Relaxed surfaces of Li3NdP2 (P-3m1)

Miller indices refer to the conventional cell with roughly a = 4.2 Å, c = 6.7 Å. A slab's termination, or an adsorbate's site, needn't be the most stable one. Unless it was free, the lattice is the bulk crystal's, which may come from another functional.

A (01-11) slab with CO added as an adsorbate (1 C, 18 Li, 6 Nd, 1 O and 12 P atoms), relaxed in r2SCAN with the first 19 atoms held:
38
Lattice="7.9735 0 0 2.1955 8.0749 0 0 0 25.1095" pbc="T T F"
Li 2.222 8.065 6.985
Li 1.956 1.807 7.148
Li 2.969 5.517 7.104
P 4.632 7.392 7.797
P 3.671 3.352 7.968
Nd 5.014 0.799 8.248
Nd 6.153 4.826 8.211
P 7.632 2.188 8.311
P 8.775 6.357 8.328
Li 1.331 3.968 8.82
Li 2.477 8.009 9.233
Li 3.231 5.562 9.599
Li 2.163 1.66 9.695
Li 5.149 7.259 10.301
Li 4.116 3.231 10.386
P 4.668 0.88 11.04
P 5.806 4.941 11.075
Nd 7.284 2.374 11.315
Nd 8.374 6.377 11.294
P 1.868 3.813 11.531
P 3.008 7.871 11.578
Li 3.554 5.484 12.212
Li 2.505 1.542 12.253
Li 5.44 7.067 12.813
Li 4.505 3.192 13.247
Li 5.258 0.684 13.443
Li 6.401 4.817 13.623
P 6.878 2.449 14.307
P 8.051 6.527 14.278
Nd 2.579 7.922 14.356
Nd 1.541 3.932 14.513
P 4.086 5.491 14.591
P 3.002 1.26 14.661
Li 5.854 6.961 15.371
Li 5.254 1.259 15.869
C 3.226 2.665 15.949
Li 5.318 3.899 15.94
O 4.194 2.591 16.754

A (01-11) slab with CO added as an adsorbate (1 C, 18 Li, 6 Nd, 1 O and 12 P atoms), relaxed in r2SCAN with the first 19 atoms held:
38
Lattice="7.9735 0 0 2.1955 8.0749 0 0 0 25.1095" pbc="T T F"
Li 2.222 8.065 6.985
Li 1.956 1.807 7.148
Li 2.969 5.517 7.104
P 4.632 7.392 7.797
P 3.671 3.352 7.968
Nd 5.014 0.799 8.248
Nd 6.153 4.826 8.211
P 7.632 2.188 8.311
P 8.775 6.357 8.328
Li 1.331 3.968 8.82
Li 2.477 8.009 9.233
Li 3.231 5.562 9.599
Li 2.163 1.66 9.695
Li 5.149 7.259 10.301
Li 4.116 3.231 10.386
P 4.668 0.88 11.04
P 5.806 4.941 11.075
Nd 7.284 2.374 11.315
Nd 8.374 6.377 11.294
P 1.88 3.81 11.532
P 3.019 7.871 11.571
Li 3.568 5.52 12.223
Li 2.539 1.493 12.308
Li 5.52 7.092 12.905
Li 4.46 3.192 13.011
Li 5.204 0.743 13.4
Li 6.351 4.787 13.794
P 6.88 2.401 14.267
P 8.024 6.559 14.288
Nd 1.536 3.923 14.392
Nd 2.67 7.954 14.359
P 4.009 5.404 14.642
P 3.04 1.366 14.817
Li 4.713 3.235 15.514
Li 5.726 6.954 15.462
Li 5.464 0.688 15.686
C 6.71 0.315 17.363
O 7.573 0.055 18.047

A (01-11) slab (18 Li, 6 Nd and 12 P atoms), relaxed in r2SCAN with the first 19 atoms held:
36
Lattice="7.9735 0 0 2.1955 8.0749 0 0 0 25.1095" pbc="T T F"
Li 2.222 8.065 6.985
Li 1.956 1.807 7.148
Li 2.969 5.517 7.104
P 4.632 7.392 7.797
P 3.671 3.352 7.968
Nd 5.014 0.799 8.248
Nd 6.153 4.826 8.211
P 7.632 2.188 8.311
P 8.775 6.357 8.328
Li 1.331 3.968 8.82
Li 2.477 8.009 9.233
Li 3.231 5.562 9.599
Li 2.163 1.66 9.695
Li 5.149 7.259 10.301
Li 4.116 3.231 10.386
P 4.668 0.88 11.04
P 5.806 4.941 11.075
Nd 7.284 2.374 11.315
Nd 8.374 6.377 11.294
P 1.878 3.81 11.535
P 3.017 7.87 11.57
Li 3.567 5.519 12.221
Li 2.537 1.492 12.309
Li 5.522 7.085 12.905
Li 4.461 3.189 13.02
Li 5.207 0.743 13.375
Li 6.357 4.785 13.787
P 6.88 2.399 14.274
P 8.025 6.569 14.3
Nd 1.535 3.919 14.398
Nd 2.674 7.95 14.359
P 4.013 5.403 14.636
P 3.051 1.367 14.819
Li 4.725 3.246 15.513
Li 5.732 6.949 15.455
Li 5.466 0.692 15.621
